Relaxed structures from a DFT study of the aqueous cleavage of the Si-N bond of Si(NH2)2(OH)-NH2 (a cluster model of silicon nitride) by OH⁻; 3 further explicit waters

They can include metastable forms and fragments. Learned potentials proposed many of the starting structures.

The reactants' complex (14 H, 3 N, 5 O and 1 Si atoms, charge -1, singlet), relaxed in B3LYP-D4 in a continuum of water:
23
pbc="F F F"
N 1.766 0.098 -0.474
Si 0.262 -0.734 -0.277
N -0.135 -1.189 -1.923
O -0.998 0.038 0.345
N 0.695 -2.039 0.812
O 1.386 -0.686 3.216
O -1.792 2.221 -0.833
O -0.543 1.318 -3.199
O -0.697 1.141 2.685
H 2.292 0.357 0.359
H 1.822 0.846 -1.163
H 0.559 -1.752 -2.416
H -1.048 -1.628 -2.049
H 1.212 -1.215 2.392
H 1.447 -2.655 0.5
H -0.081 -2.621 1.129
H 0.708 0.023 3.158
H -1.51 1.361 -0.369
H -2.758 2.177 -0.885
H -0.36 0.412 -2.831
H -1.016 1.755 -2.457
H -0.815 0.726 1.763
H -0.395 2.045 2.517

The products' complex (14 H, 3 N, 5 O and 1 Si atoms, charge -1, singlet), relaxed in B3LYP-D4 in a continuum of water:
23
pbc="F F F"
N -1.636 0.888 2.322
Si -0.745 0.592 0.862
N -0.519 2.004 -0.17
O -1.762 -0.385 -0.009
N -0.673 -1.389 -2.308
O 0.693 -0.009 1.213
O 0.954 -1.787 3.107
O 2.15 -0.919 -0.741
O 1.33 1.364 -2.203
H -1.133 1.341 3.083
H -2.561 1.311 2.241
H -1.38 2.399 -0.552
H -0.004 2.77 0.268
H -1.397 -0.739 -0.878
H -1.037 -2.293 -2.618
H -0.717 -0.76 -3.113
H 1.6 -0.569 0.042
H 0.273 -2.456 2.951
H 0.82 -1.104 2.37
H 0.318 -1.519 -2.09
H 3.068 -0.909 -0.434
H 0.636 1.613 -1.531
H 1.724 0.556 -1.811

An intermediate (14 H, 3 N, 5 O and 1 Si atoms, charge -1, singlet), relaxed in B3LYP-D4 in a continuum of water:
23
pbc="F F F"
N -2.123 -1.797 0.932
Si -0.963 -0.589 0.429
N -1.132 0.209 -1.159
O -1.975 0.674 1.211
N 0.445 -0.109 1.421
O 0.103 -1.867 -0.321
O 2.238 -0.807 -1.625
O 1.045 1.8 -1.801
O 1.727 2.241 0.865
H -2.844 -1.564 1.61
H -1.852 -2.773 1
H -1.977 0.767 -1.271
H -1.036 -0.397 -1.973
H -1.604 1.559 1.098
H 0.187 0.141 2.375
H 1.188 -0.805 1.471
H -0.366 -2.389 -0.987
H 1.947 0.118 -1.769
H 1.469 -1.215 -1.144
H 0.222 1.273 -1.562
H 1.378 2.09 -0.923
H 2.661 2.082 1.068
H 1.264 1.357 1.055

An intermediate (14 H, 3 N, 5 O and 1 Si atoms, charge -1, singlet), relaxed in B3LYP-D4 in a continuum of water:
23
pbc="F F F"
N -1.4 0.813 -0.338
Si 0.234 0.388 -0.834
N 0.944 0.921 -2.317
O -0.204 -1.198 -1.437
N 0.742 2.319 -0.109
O 1.244 -0.171 0.363
O 0.354 -1.811 2.215
O -1.561 0.017 2.429
O -0.162 -3.423 0.192
H -1.683 1.791 -0.323
H 0.44 2.42 0.864
H 1.118 0.261 -3.069
H 1.445 1.793 -2.451
H -0.882 -1.193 -2.127
H 1.757 2.445 -0.108
H 0.344 3.106 -0.63
H 0.895 -0.831 1.05
H 1.042 -1.95 2.881
H -0.206 -2.696 -0.472
H -0.835 -0.677 2.446
H -1.541 0.332 1.491
H 0.066 -2.916 1.029
H -2.152 0.26 -0.746
